Relaxed crystal structures

Mn2Ga3AlO8 (R-3m), relaxed in r2SCAN+U:
{"group": "R-3m", "cell": {"a": 5.961, "c": 14.41}, "sites": [["Mn", "6c", 0, 0, 0.1235], ["Al", "3b", 0, 0, 0.5], ["Ga", "9e", 0.5, 0, 0], ["O", "6c", 0, 0, 0.2641], ["O", "18h", 0.1883, 0.8117, 0.0816]]}

La2Mn2O7 (Fd-3m), relaxed in r2SCAN+U:
{"group": "Fd-3m", "origin": 2, "cell": {"a": 10.285}, "sites": [["La", "16d", 0.5, 0.5, 0.5], ["Mn", "16c", 0, 0, 0], ["O", "48f", 0.3214, 0.125, 0.125], ["O", "8b", 0.375, 0.375, 0.375]]}

Sm2Mn2O7 (Fd-3m), relaxed in r2SCAN+U:
{"group": "Fd-3m", "origin": 2, "cell": {"a": 10.069}, "sites": [["Sm", "16d", 0.5, 0.5, 0.5], ["Mn", "16c", 0, 0, 0], ["O", "48f", 0.3254, 0.125, 0.125], ["O", "8b", 0.375, 0.375, 0.375]]}

Nd2Mn2O7 (Fd-3m), relaxed in r2SCAN+U:
{"group": "Fd-3m", "origin": 2, "cell": {"a": 10.172}, "sites": [["Nd", "16d", 0.5, 0.5, 0.5], ["Mn", "16c", 0, 0, 0], ["O", "48f", 0.3236, 0.125, 0.125], ["O", "8b", 0.375, 0.375, 0.375]]}

Mn2Ga3CrO8 (R-3m), relaxed in r2SCAN+U:
{"group": "R-3m", "cell": {"a": 5.97, "c": 14.71}, "sites": [["Mn", "6c", 0, 0, 0.1254], ["Cr", "3b", 0, 0, 0.5], ["Ga", "9e", 0.5, 0, 0], ["O", "6c", 0, 0, 0.2641], ["O", "18h", 0.1854, 0.8146, 0.0781]]}

Nd2Mn2O7 (Cmc21), relaxed in r2SCAN+U:
{"group": "Cmc2_1", "cell": {"a": 3.843, "b": 24.822, "c": 5.347}, "sites": [["Nd", "4a", 0, 0.0571, 0], ["Nd", "4a", 0, 0.2008, 0.4027], ["Mn", "4a", 0, 0.338, 0.4421], ["Mn", "4a", 0, 0.4442, 0.9796], ["O", "4a", 0, 0.0474, 0.4771], ["O", "4a", 0, 0.1551, 0.9698], ["O", "4a", 0, 0.2811, 0.6525], ["O", "4a", 0, 0.2961, 0.1768], ["O", "4a", 0, 0.3863, 0.7666], ["O", "4a", 0, 0.4064, 0.2732], ["O", "4a", 0, 0.4905, 0.6864]]}

Nd2Mn2O7 (P21), relaxed in r2SCAN+U:
{"group": "P2_1", "cell": {"a": 7.579, "b": 5.377, "c": 12.776, "beta": 98.52}, "sites": [["Nd", "2a", 0.2801, 0.25, 0.1181], ["Nd", "2a", 0.7745, 0.2591, 0.0991], ["Nd", "2a", 0.3505, 0.7825, 0.3814], ["Nd", "2a", 0.8528, 0.8403, 0.4229], ["Mn", "2a", 0.0291, 0.7598, 0.1128], ["Mn", "2a", 0.5262, 0.7577, 0.1139], ["Mn", "2a", 0.0761, 0.2795, 0.3176], ["Mn", "2a", 0.5839, 0.2828, 0.321], ["O", "2a", 0.7753, 0.8133, 0.1019], ["O", "2a", 0.2729, 0.6953, 0.0925], ["O", "2a", 0.0337, 0.0334, 0.0139], ["O", "2a", 0.4742, 0.0339, 0.0156], ["O", "2a", 0.1051, 0.9736, 0.2223], ["O", "2a", 0.5055, 0.9664, 0.2253], ["O", "2a", 0.0263, 0.4678, 0.1881], ["O", "2a", 0.5652, 0.4609, 0.1864], ["O", "2a", 0.0815, 0.5419, 0.406], ["O", "2a", 0.6232, 0.5555, 0.3947], ["O", "2a", 0.1261, 0.0667, 0.4266], ["O", "2a", 0.591, 0.0808, 0.4372], ["O", "2a", 0.3265, 0.3442, 0.3066], ["O", "2a", 0.825, 0.2005, 0.3016]]}
